Relaxed structures from a DFT study of these cases:
- HfCl4 adsorbed on a full inhibitor layer of 2,2,6,6-tetramethyl-3,5-heptanedione (enol) (bound by Hthd + OH* → C11H19O2* + H2O; 1.4 per nm²) on amorphous SiO2 with 4.1 OH per nm²
- the reaction O-H* + HfCl4 → O-HfCl3* + HCl at a full inhibitor layer of 2,2,6,6-tetramethyl-3,5-heptanedione (enol) (bound by Hthd + OH* → C11H19O2* + H2O; 1.4 per nm²) on amorphous SiO2 with 4.1 OH per nm²
- the reaction [C11H19O2]* + HfCl4 → Cl* + [C11H19O2]HfCl3 at a full inhibitor layer of 2,2,6,6-tetramethyl-3,5-heptanedione (enol) (bound by Hthd + OH* → C11H19O2* + H2O; 1.4 per nm²) on amorphous SiO2 with 4.1 OH per nm²
- HfCl4 adsorbed on a full inhibitor layer of 2,2,6,6-tetramethyl-3,5-heptanedione (enol) (bound by Hthd + OH* → C11H19O2* + H2O; 1.4 per nm²), less one molecule per cell, on amorphous SiO2 with 4.1 OH per nm²
- the reaction O-H* + HfCl4 → O-HfCl3* + HCl at a full inhibitor layer of 2,2,6,6-tetramethyl-3,5-heptanedione (enol) (bound by Hthd + OH* → C11H19O2* + H2O; 1.4 per nm²), less one molecule per cell, on amorphous SiO2 with 4.1 OH per nm²

They can include metastable forms and reference structures, such as a clean host or a free molecule. Learned potentials proposed many of the starting structures, and made any amorphous part.

A slab (C22Cl4H48HfO62Si29), relaxed in r2SCAN+rVV10 with the first 34 atoms held:
166
Lattice="12.0481 0 0 -0.1842 12.0409 0 0 0 30" pbc="T T F"
H 6.495 8.504 6
H 1.397 2.37 6.221
H 5.891 4.253 6.189
H 11.44 11.547 6.236
O 0.269 11.591 6.618
O 0.771 2.226 6.933
O 8.161 3.645 7.092
H 10.633 4.226 7.212
Si 6.606 3.958 7.436
Si 6.571 8.685 7.449
Si 0.771 0.764 7.654
O 7.192 10.182 7.744
H 2.94 4.14 7.884
Si 9.444 3.98 8.027
O 5.941 2.668 8.148
O 7.549 7.546 8.092
O 5.076 8.57 8.086
O 2.237 0.405 8.21
O 6.488 5.182 8.481
O 9.145 0.083 8.704
O 11.695 0.874 8.784
O 9.067 5.368 8.81
O 3.884 10.753 8.875
O 9.703 2.679 8.951
Si 7.654 6.183 8.968
Si 7.948 10.878 9.001
Si 3.326 0.06 9.346
Si 10.2 1.178 9.301
Si 4.285 9.267 9.312
O 8.806 9.659 9.647
O 2.968 8.441 9.835
O 6.863 11.426 10.101
O 5.329 9.28 10.562
O 2.308 11.819 10.685
Si 2.989 4.284 9.345
O 2.978 5.881 9.491
O 4.478 1.161 9.665
Si 5.366 2.517 9.666
O 4.366 3.735 9.994
O 1.778 3.592 10.185
O 7.304 6.454 10.522
Si 2.843 7.025 10.591
O 6.563 2.651 10.773
O 10.324 1.048 10.899
Si 9.217 9.485 11.208
O 1.418 6.793 11.344
O 10.72 9.974 11.448
O 4.141 7.037 11.581
O 11.743 3.165 11.674
Si 1.303 3.282 11.711
O 9.017 7.967 11.716
Si 7.104 11.476 11.711
O 9.092 3.11 11.869
Si 7.659 7.118 11.942
Si 4.97 8.409 11.91
Si 10.472 2.216 12.029
Si 7.615 2.445 11.994
Si 2.029 0.289 12.139
O 7.9 0.864 12.089
O 8.209 10.381 12.086
O 2.025 1.917 12.242
O 0.351 11.801 12.33
O 6.417 8.013 12.502
O 1.702 4.556 12.678
Si 11.483 10.555 12.747
O 5.855 11.29 12.73
Si 1.196 6.099 12.802
O 3.983 9.252 12.865
O 7.913 6.004 13.079
O 0.38 9.311 13.205
O 2.778 11.631 13.269
O 10.745 1.565 13.456
O 7.043 2.833 13.472
O 11.743 6.106 13.453
O 1.984 7.143 13.785
O 10.451 11.085 13.873
H 5.475 6.467 13.998
Si 3.402 10.299 13.95
H 5.678 4.718 14.178
H 4.065 5.428 14.156
Si 1.215 8.492 14.319
Si 5.977 11.315 14.381
C 5.09 5.582 14.494
Si 10.283 0.47 14.64
Si 8.48 6.021 14.58
O 9.668 7.119 14.689
O 8.803 1.187 14.81
Si 7.384 1.918 14.782
O 6.237 0.797 14.926
O 9.113 4.576 14.945
Si 11.217 6.714 14.882
O 2.323 9.51 14.88
O 7.178 10.381 14.867
O 4.584 10.729 14.944
H 1.982 1.452 15.264
H 7.984 10.732 15.295
O 0.106 7.933 15.371
H 8.537 3.984 15.481
O 11.588 0.881 15.648
O 7.395 6.445 15.723
H 10.604 4.845 15.794
H 4.765 7.916 15.94
O 7.327 2.978 16.036
C 5.088 5.75 16.009
H 3.288 6.933 15.98
O 9.382 11.396 16.049
O 11.24 5.555 16.069
H 1.314 2.82 16.169
H 3.43 4.411 16.166
C 1.905 1.906 16.252
H 4.995 3.625 16.438
C 4.299 7.028 16.375
H 1.974 11.184 16.363
H 2.908 2.176 16.581
C 4.41 4.525 16.627
C 6.486 5.95 16.553
C 11.96 0.514 16.849
H 7.752 9.411 16.845
H 7.738 2.697 16.864
H 7.091 11.878 17.226
C 1.302 0.94 17.267
C 9.732 11.329 17.279
C 1.971 11.698 17.32
H 4.233 7.159 17.456
H 3 11.97 17.565
H 4.238 4.619 17.7
C 10.975 11.812 17.688
Cl 10.2 3.274 17.753
C 8.188 9.414 17.841
C 6.72 5.802 17.892
H 8.993 8.68 17.878
Cl 1.432 5.089 18.053
H 1.603 11.001 18.075
C 7.54 11.821 18.217
O 9.051 5.994 18.291
C 8.698 10.801 18.259
Hf 11.16 5.481 18.36
H 5.825 5.565 18.444
H 8.076 0.774 18.512
Cl 11.442 7.843 18.481
H 7.408 9.107 18.543
C 1.287 1.569 18.669
H 0.619 2.424 18.723
C 7.863 5.985 18.715
H 11.313 11.632 18.693
H 2.296 1.912 18.905
H 6.768 11.512 18.924
H 0.995 0.847 19.433
C 9.236 10.739 19.688
H 10.057 10.026 19.78
H 5.94 7.491 20.047
H 9.568 11.718 20.039
C 7.602 6.075 20.223
H 7.041 3.969 20.323
H 5.411 5.826 20.338
H 8.433 10.41 20.351
H 8.399 8.065 20.535
H 8.775 4.255 20.57
Cl 11.349 4.883 20.635
C 6.185 6.561 20.563
H 9.625 6.806 20.668
C 7.777 4.643 20.767
C 8.589 7.046 20.875
H 6.137 6.751 21.637
H 7.619 4.655 21.847
H 8.45 7.017 21.957

A slab (C22Cl4H48HfO62Si29), relaxed in r2SCAN+rVV10 with the first 34 atoms held:
166
Lattice="12.0481 0 0 -0.1842 12.0409 0 0 0 30" pbc="T T F"
H 6.495 8.504 6
H 1.397 2.37 6.221
H 5.891 4.253 6.189
H 11.44 11.547 6.236
O 0.269 11.591 6.618
O 0.771 2.226 6.933
O 8.161 3.645 7.092
H 10.633 4.226 7.212
Si 6.606 3.958 7.436
Si 6.571 8.685 7.449
Si 0.771 0.764 7.654
O 7.192 10.182 7.744
H 2.94 4.14 7.884
Si 9.444 3.98 8.027
O 5.941 2.668 8.148
O 7.549 7.546 8.092
O 5.076 8.57 8.086
O 2.237 0.405 8.21
O 6.488 5.182 8.481
O 9.145 0.083 8.704
O 11.695 0.874 8.784
O 9.067 5.368 8.81
O 3.884 10.753 8.875
O 9.703 2.679 8.951
Si 7.654 6.183 8.968
Si 7.948 10.878 9.001
Si 3.326 0.06 9.346
Si 10.2 1.178 9.301
Si 4.285 9.267 9.312
O 8.806 9.659 9.647
O 2.968 8.441 9.835
O 6.863 11.426 10.101
O 5.329 9.28 10.562
O 2.308 11.819 10.685
Si 2.993 4.292 9.333
O 3.034 5.89 9.459
O 4.476 1.155 9.659
Si 5.357 2.513 9.661
O 4.351 3.723 9.995
O 1.759 3.635 10.159
O 7.338 6.432 10.543
Si 2.854 7.021 10.563
O 6.535 2.643 10.773
O 10.305 1.055 10.898
O 1.398 6.803 11.241
Si 9.19 9.481 11.221
O 10.677 10.009 11.476
O 11.702 3.197 11.597
O 4.121 7.039 11.591
Si 1.258 3.312 11.672
Si 7.092 11.485 11.716
O 9.041 3.148 11.787
O 9.004 7.968 11.76
Si 4.959 8.41 11.911
Si 10.421 2.273 11.976
Si 7.586 2.454 11.994
Si 7.665 7.085 11.982
Si 1.995 0.314 12.116
O 7.888 0.873 12.087
O 8.176 10.369 12.098
O 1.992 1.947 12.198
O 0.306 11.858 12.295
O 6.396 7.97 12.503
O 1.614 4.596 12.644
Si 1.108 6.146 12.692
O 5.855 11.281 12.746
O 3.954 9.278 12.833
Si 11.431 10.632 12.759
O 7.917 5.989 13.152
O 11.614 6.257 13.214
O 0.311 9.392 13.252
O 2.714 11.635 13.262
O 10.661 1.693 13.43
O 7.031 2.861 13.462
H 5.787 5.357 13.701
O 1.89 7.169 13.71
H 4.036 5.49 13.777
Si 3.357 10.303 13.935
O 10.437 11.216 13.89
C 4.922 5.198 14.338
Si 1.134 8.502 14.31
Si 5.936 11.369 14.398
H 4.855 4.132 14.562
Si 8.499 5.715 14.63
Si 10.282 0.616 14.651
O 9.131 4.228 14.725
H 4.193 7.787 14.74
O 8.747 1.19 14.83
H 2.328 1.378 14.782
Si 7.345 1.979 14.816
Si 11.258 6.55 14.789
H 5.962 7.812 14.833
O 6.168 0.863 14.872
O 2.281 9.494 14.871
O 4.539 10.749 14.924
O 9.666 6.798 14.959
O 7.129 10.473 15.008
H 10.019 4.155 15.11
H 1.455 2.848 15.243
O 0.03 7.861 15.333
H 7.949 10.891 15.309
C 5.051 7.528 15.355
O 11.647 1.2 15.53
O 11.715 5.182 15.546
C 2.142 2.077 15.593
C 4.972 6.02 15.634
H 3.097 2.544 15.843
O 7.388 5.876 15.842
H 2.838 6.032 15.753
O 9.623 11.602 16.138
O 7.153 2.859 16.164
H 4.993 8.102 16.282
C 6.213 5.689 16.422
C 3.671 5.754 16.4
C 0.263 0.709 16.54
H 7.976 3.274 16.451
H 11.829 5.228 16.507
H 3.55 4.698 16.648
H 8.594 9.198 16.581
H 2.454 11.476 16.596
C 1.608 1.356 16.83
H 10.17 8.534 17.027
C 10.329 11.248 17.142
C 2.616 0.285 17.278
H 3.614 0.727 17.293
H 3.596 6.351 17.312
C 11.628 11.734 17.327
C 9.276 9.024 17.41
H 0.872 3.247 17.632
C 6.092 5.248 17.717
Cl 10.162 3.074 17.811
H 7.715 11.287 17.816
C 1.443 2.382 17.966
H 5.08 5.057 18.026
H 8.796 8.348 18.122
C 9.653 10.325 18.136
H 0.164 11.386 18.16
H 2.438 2.721 18.269
H 2.217 11.956 18.282
H 6.281 2.214 18.521
O 8.281 5.135 18.549
Cl 11.829 6.159 18.506
C 7.057 4.824 18.643
C 8.389 11.044 18.638
H 0.942 1.957 18.838
H 4.805 3.127 18.821
H 11.448 9.446 19.005
H 8.654 11.968 19.157
C 5.735 2.786 19.273
C 10.553 9.985 19.322
H 7.861 10.394 19.339
Hf 10.121 4.858 19.476
C 6.581 3.956 19.806
H 8.42 2.787 19.928
H 10.857 10.876 19.875
H 10.009 9.333 20.006
H 5.481 2.127 20.106
H 4.857 5.232 20.253
C 7.77 3.388 20.572
C 5.744 4.838 20.75
Cl 9.384 6.59 20.949
Cl 11.228 3.586 21.1
H 8.328 4.175 21.093
H 6.333 5.675 21.129
H 7.427 2.724 21.366
H 5.415 4.234 21.599

A slab (C22Cl4H48HfO62Si29), relaxed in r2SCAN+rVV10 with the first 34 atoms held:
166
Lattice="12.0481 0 0 -0.1842 12.0409 0 0 0 30" pbc="T T F"
H 6.495 8.504 6
H 1.397 2.37 6.221
H 5.891 4.253 6.189
H 11.44 11.547 6.236
O 0.269 11.591 6.618
O 0.771 2.226 6.933
O 8.161 3.645 7.092
H 10.633 4.226 7.212
Si 6.606 3.958 7.436
Si 6.571 8.685 7.449
Si 0.771 0.764 7.654
O 7.192 10.182 7.744
H 2.94 4.14 7.884
Si 9.444 3.98 8.027
O 5.941 2.668 8.148
O 7.549 7.546 8.092
O 5.076 8.57 8.086
O 2.237 0.405 8.21
O 6.488 5.182 8.481
O 9.145 0.083 8.704
O 11.695 0.874 8.784
O 9.067 5.368 8.81
O 3.884 10.753 8.875
O 9.703 2.679 8.951
Si 7.654 6.183 8.968
Si 7.948 10.878 9.001
Si 3.326 0.06 9.346
Si 10.2 1.178 9.301
Si 4.285 9.267 9.312
O 8.806 9.659 9.647
O 2.968 8.441 9.835
O 6.863 11.426 10.101
O 5.329 9.28 10.562
O 2.308 11.819 10.685
Si 2.994 4.291 9.334
O 3.032 5.89 9.459
O 4.477 1.155 9.658
Si 5.359 2.512 9.662
O 4.353 3.724 9.996
O 1.76 3.633 10.161
O 7.337 6.432 10.543
Si 2.854 7.021 10.563
O 6.538 2.64 10.774
O 10.308 1.055 10.898
O 1.398 6.804 11.242
Si 9.192 9.479 11.219
O 10.682 10.003 11.464
O 11.701 3.197 11.602
O 4.122 7.038 11.591
Si 1.258 3.312 11.675
Si 7.094 11.483 11.716
O 9.042 3.144 11.798
O 9.006 7.965 11.758
Si 4.958 8.411 11.91
Si 10.423 2.269 11.981
Si 7.587 2.449 11.997
Si 7.663 7.086 11.982
Si 1.997 0.314 12.119
O 7.895 0.87 12.085
O 8.176 10.365 12.096
O 1.99 1.947 12.203
O 0.31 11.849 12.296
O 6.395 7.972 12.502
O 1.616 4.597 12.645
Si 1.11 6.146 12.693
O 5.854 11.284 12.744
O 3.95 9.282 12.827
Si 11.432 10.624 12.751
O 7.914 5.992 13.154
O 11.616 6.258 13.215
O 0.308 9.384 13.25
O 2.718 11.641 13.268
O 10.67 1.682 13.433
O 7.023 2.851 13.463
H 5.79 5.347 13.726
O 1.895 7.167 13.71
H 4.041 5.502 13.795
Si 3.359 10.305 13.934
O 10.424 11.203 13.872
Si 1.136 8.5 14.309
C 4.922 5.205 14.363
Si 5.942 11.362 14.398
Si 10.271 0.597 14.641
H 4.841 4.141 14.596
Si 8.499 5.727 14.632
O 9.121 4.237 14.736
H 4.205 7.795 14.731
O 8.749 1.196 14.825
H 2.186 1.466 14.826
Si 7.342 1.976 14.821
Si 11.26 6.553 14.789
H 5.974 7.822 14.837
O 6.172 0.853 14.885
O 2.283 9.493 14.867
O 4.544 10.741 14.923
O 9.668 6.81 14.953
O 7.134 10.456 14.989
H 10.015 4.162 15.108
O 0.034 7.862 15.335
H 7.955 10.857 15.312
H 1.4 2.926 15.44
C 5.059 7.544 15.355
O 11.638 1.144 15.536
O 11.705 5.18 15.542
C 2.068 2.103 15.701
C 4.978 6.038 15.651
O 7.394 5.897 15.848
H 2.845 6.055 15.778
H 3.052 2.51 15.944
O 9.58 11.558 16.11
O 7.151 2.859 16.167
H 4.994 8.128 16.275
H 7.968 3.306 16.425
C 6.223 5.713 16.436
C 3.68 5.784 16.426
H 11.818 5.216 16.504
H 8.663 9.108 16.535
H 2.345 11.437 16.469
C 0.188 0.703 16.607
H 3.556 4.731 16.689
C 1.552 1.309 16.901
C 2.54 0.175 17.23
H 10.211 8.529 17.167
C 10.219 11.264 17.176
H 3.549 0.589 17.275
H 3.609 6.393 17.33
C 9.262 8.995 17.438
C 11.489 11.791 17.431
H 7.534 11.135 17.607
C 6.11 5.279 17.734
Cl 10.178 3.102 17.771
H 0.892 3.144 17.888
H 5.099 5.094 18.05
C 1.459 2.243 18.121
H 8.736 8.323 18.122
C 9.501 10.341 18.143
H 2.137 11.752 18.193
H -0.029 11.496 18.319
H 2.473 2.537 18.407
Cl 11.874 6.145 18.499
C 8.154 10.999 18.493
H 6.296 2.226 18.558
O 8.305 5.15 18.554
C 7.079 4.848 18.653
H 4.829 3.166 18.817
H 0.988 1.758 18.977
H 8.307 11.974 18.964
H 11.248 9.605 19.224
H 7.617 10.358 19.196
C 5.747 2.818 19.291
C 10.297 10.104 19.425
Hf 10.151 4.858 19.464
C 6.603 3.983 19.819
H 8.44 2.812 19.923
H 10.493 11.037 19.96
H 5.467 2.178 20.131
H 9.725 9.45 20.084
H 4.889 5.271 20.274
C 7.794 3.408 20.576
C 5.776 4.871 20.767
Cl 9.449 6.593 20.95
Cl 11.245 3.54 21.062
H 8.355 4.19 21.101
H 6.372 5.705 21.143
H 7.454 2.735 21.364
H 5.447 4.27 21.618

A slab (C22H48O62Si29), relaxed in r2SCAN+rVV10 with the first 34 atoms held:
161
Lattice="12.0481 0 0 -0.1842 12.0409 0 0 0 30" pbc="T T F"
H 6.495 8.504 6
H 1.397 2.37 6.221
H 5.891 4.253 6.189
H 11.44 11.547 6.235
O 0.269 11.591 6.618
O 0.771 2.226 6.933
O 8.161 3.645 7.092
H 10.633 4.226 7.212
Si 6.606 3.958 7.436
Si 6.571 8.685 7.449
Si 0.771 0.764 7.654
O 7.192 10.182 7.744
H 2.94 4.14 7.884
Si 9.444 3.98 8.027
O 5.941 2.668 8.148
O 7.549 7.546 8.092
O 5.076 8.57 8.086
O 2.237 0.405 8.21
O 6.488 5.182 8.481
O 9.145 0.083 8.704
O 11.695 0.874 8.784
O 9.067 5.368 8.81
O 3.884 10.753 8.875
O 9.703 2.679 8.951
Si 7.654 6.183 8.968
Si 7.948 10.878 9.001
Si 3.326 0.06 9.346
Si 10.2 1.178 9.301
Si 4.285 9.267 9.312
O 8.806 9.659 9.647
O 2.968 8.441 9.835
O 6.863 11.426 10.101
O 5.329 9.28 10.562
O 2.308 11.819 10.685
Si 3 4.29 9.331
O 3.055 5.889 9.431
O 4.476 1.154 9.658
Si 5.36 2.51 9.662
O 4.354 3.719 9.998
O 1.765 3.644 10.173
O 7.324 6.447 10.531
Si 2.882 7.01 10.545
O 6.538 2.634 10.773
O 10.312 1.067 10.901
O 1.431 6.764 11.228
Si 9.192 9.489 11.221
O 10.674 10.031 11.493
O 11.719 3.195 11.642
O 4.149 7.022 11.569
Si 1.281 3.304 11.686
O 9.006 7.974 11.739
Si 7.085 11.485 11.714
O 9.033 3.153 11.794
Si 4.973 8.398 11.913
Si 10.415 2.284 11.98
Si 7.578 2.457 12.007
Si 7.668 7.087 11.97
Si 2.011 0.298 12.128
O 7.877 0.873 12.11
O 8.176 10.377 12.094
O 2.003 1.933 12.211
O 0.324 11.843 12.342
O 6.403 7.966 12.521
O 1.668 4.573 12.673
Si 1.181 6.136 12.693
O 5.827 11.26 12.712
Si 11.415 10.637 12.793
O 3.96 9.231 12.858
O 7.956 5.973 13.101
O 11.7 6.194 13.241
O 0.251 9.373 13.311
O 2.745 11.616 13.258
O 10.607 1.708 13.446
O 7.011 2.873 13.467
O 1.941 7.191 13.687
Si 3.367 10.276 13.941
O 10.411 11.253 13.905
H 5.243 5.82 14.132
Si 1.148 8.489 14.318
Si 5.932 11.333 14.363
Si 8.451 5.952 14.64
Si 10.184 0.639 14.651
O 6.133 0.822 14.835
Si 7.251 1.99 14.833
H 3.643 5.42 14.752
Si 11.269 6.541 14.786
O 9.719 6.952 14.784
O 8.688 1.247 14.909
O 2.269 9.506 14.877
O 7.15 10.435 14.896
O 4.549 10.713 14.93
H 2.469 1.287 15.008
H 1.292 2.6 15.029
H 4.988 4.286 14.982
O 8.865 4.433 15.043
C 4.712 5.342 14.956
H 0.049 4.531 15.276
H 7.922 10.808 15.344
O 0.107 7.791 15.364
H 5.195 8.016 15.422
H 9.697 4.401 15.542
C 2.021 2.059 15.634
O 7.208 6.499 15.551
O 11.408 1.278 15.662
O 11.515 5.185 15.677
H 2.816 2.747 15.929
H 3.572 7.602 15.998
O 9.524 11.498 16.136
O 6.895 2.826 16.168
C 4.637 7.515 16.213
H 7.412 3.629 16.295
C 5.016 6.027 16.299
C 0.144 0.658 16.511
C 6.503 5.975 16.564
H 8.751 8.78 16.587
C 1.379 1.452 16.888
C 10.333 11.023 16.991
H 2.529 11.775 17.023
H 3.136 5.427 17.138
C 11.659 11.504 17.09
H 4.843 8.032 17.154
H 0.161 3.221 17.306
H 7.724 10.017 17.329
C 4.196 5.352 17.396
O 9.326 6.063 17.373
H 4.45 4.293 17.486
C 8.547 9.328 17.508
C 2.416 0.599 17.618
H 11.21 8.45 17.587
C 7.062 5.495 17.706
H 3.309 1.202 17.793
C 0.888 2.585 17.812
H 0.29 11.04 17.783
C 9.792 10.049 18.023
H 1.739 3.203 18.106
C 8.472 5.516 18.064
H 9.25 2.916 18.278
H 8.224 8.602 18.257
H 6.38 5.051 18.413
H 4.333 5.834 18.367
C 10.846 9.019 18.442
H 2.053 0.253 18.588
H 0.424 2.183 18.716
H 10.971 4.748 18.77
H 7.605 3.049 18.898
H 11.695 9.474 18.954
H 8.67 11.675 18.962
C 8.649 3.277 19.117
H 10.382 8.315 19.134
C 9.409 10.92 19.24
C 8.88 4.78 19.351
C 10.36 5.028 19.627
H 10.282 11.423 19.661
H 10.553 6.083 19.831
H 8.944 2.719 20.01
H 8.974 10.279 20.011
H 6.989 5.013 20.442
H 10.676 4.446 20.496
C 8.046 5.259 20.545
H 8.133 6.341 20.676
H 8.409 4.78 21.458

A slab (C22H48O62Si29), relaxed in r2SCAN+rVV10 with the first 34 atoms held:
161
Lattice="12.0481 0 0 -0.1842 12.0409 0 0 0 30" pbc="T T F"
H 6.495 8.504 6
H 1.397 2.37 6.221
H 5.891 4.253 6.189
H 11.44 11.547 6.235
O 0.269 11.591 6.618
O 0.771 2.226 6.933
O 8.161 3.645 7.092
H 10.633 4.226 7.212
Si 6.606 3.958 7.436
Si 6.571 8.685 7.449
Si 0.771 0.764 7.654
O 7.192 10.182 7.744
H 2.94 4.14 7.884
Si 9.444 3.98 8.027
O 5.941 2.668 8.148
O 7.549 7.546 8.092
O 5.076 8.57 8.086
O 2.237 0.405 8.21
O 6.488 5.182 8.481
O 9.145 0.083 8.704
O 11.695 0.874 8.784
O 9.067 5.368 8.81
O 3.884 10.753 8.875
O 9.703 2.679 8.951
Si 7.654 6.183 8.968
Si 7.948 10.878 9.001
Si 3.326 0.06 9.346
Si 10.2 1.178 9.301
Si 4.285 9.267 9.312
O 8.806 9.659 9.647
O 2.968 8.441 9.835
O 6.863 11.426 10.101
O 5.329 9.28 10.562
O 2.308 11.819 10.685
Si 2.996 4.293 9.339
O 3.006 5.889 9.482
O 4.478 1.159 9.664
Si 5.362 2.517 9.661
O 4.364 3.732 9.994
O 1.776 3.61 10.168
O 7.316 6.468 10.52
Si 2.853 7.026 10.588
O 6.564 2.655 10.756
O 10.317 1.052 10.895
Si 9.202 9.498 11.218
O 1.42 6.797 11.316
O 10.685 10.036 11.479
O 11.74 3.182 11.633
O 4.138 7.041 11.593
Si 1.305 3.303 11.694
O 9.025 7.982 11.728
Si 7.091 11.484 11.718
O 9.078 3.134 11.879
Si 4.981 8.405 11.923
O 7.916 0.871 12.048
Si 10.474 2.236 11.987
Si 7.589 2.439 11.992
Si 7.683 7.103 11.954
Si 2.02 0.304 12.129
O 8.176 10.371 12.101
O 2.025 1.934 12.221
O 0.331 11.848 12.321
O 6.418 7.97 12.52
O 1.698 4.572 12.663
Si 1.184 6.119 12.777
Si 11.463 10.611 12.77
O 5.864 11.326 12.768
O 4.005 9.259 12.887
O 8.008 5.967 13.034
O 0.344 9.361 13.228
O 2.752 11.623 13.256
O 10.699 1.638 13.432
O 11.724 6.14 13.384
O 7.015 2.842 13.45
H 9.247 3.889 13.564
O 1.958 7.173 13.767
O 10.476 11.181 13.923
Si 3.38 10.299 13.958
Si 1.161 8.5 14.325
H 5.018 5.508 14.418
Si 5.936 11.396 14.425
O 9.255 4.231 14.475
Si 8.58 5.702 14.523
Si 10.246 0.581 14.64
O 8.722 1.164 14.768
Si 7.338 1.993 14.83
O 6.159 0.885 14.93
Si 11.297 6.531 14.93
O 9.695 6.809 14.926
O 2.283 9.522 14.889
H 2.36 1.23 15.042
O 7.122 10.482 15.015
O 4.54 10.777 14.955
H 5.659 7.865 15.063
H 1.348 2.681 15.184
H 3.496 5.543 15.318
H 7.939 10.884 15.346
C 4.566 5.339 15.395
O 0.057 7.899 15.355
O 7.249 5.864 15.455
O 11.481 1.218 15.641
C 2.03 2.02 15.718
H 4.708 4.29 15.661
H 4.061 7.992 15.82
H 2.91 2.595 16.011
O 11.709 5.382 15.983
C 5.105 7.724 15.991
O 9.524 11.532 16.117
O 7.24 2.908 16.152
H 8.007 3.481 16.307
H 10.945 4.925 16.379
H 8.665 9.032 16.418
C 5.175 6.264 16.466
C 0.123 0.672 16.604
C 6.634 5.903 16.622
H 5.516 8.41 16.737
C 1.377 1.434 16.975
O 9.256 4.813 17.032
H 10.179 8.368 17.042
C 10.232 11.13 17.097
H 2.462 11.707 17.123
C 9.252 8.869 17.321
C 11.537 11.606 17.295
H 0.211 3.232 17.372
H 3.337 6.337 17.566
C 2.385 0.549 17.71
H 7.56 10.999 17.656
C 7.237 5.673 17.827
C 4.386 6.11 17.765
H 3.3 1.12 17.874
C 0.922 2.589 17.89
C 8.571 5.192 18.002
H 8.683 8.206 17.978
H 4.445 5.089 18.149
C 9.545 10.181 18.064
H 0.089 11.21 18.095
H 1.792 3.194 18.156
H 4.73 6.799 18.54
C 8.226 10.838 18.503
H 11.207 5.222 18.642
H 2.019 0.227 18.687
H 6.627 5.817 18.702
H 0.466 2.211 18.808
H 9.907 3.056 18.876
H 11.33 9.373 19.026
H 8.406 11.8 18.99
H 10.511 6.74 19.211
H 7.723 10.181 19.216
C 10.4 9.88 19.294
C 9.169 5.033 19.403
C 10.567 5.666 19.403
H 8.307 3.041 19.635
C 9.289 3.519 19.647
H 10.641 10.785 19.855
H 9.843 9.214 19.957
H 8.158 6.733 20.322
H 11.034 5.518 20.379
C 8.325 5.669 20.506
H 9.748 3.339 20.622
H 7.355 5.18 20.614
H 8.848 5.574 21.46
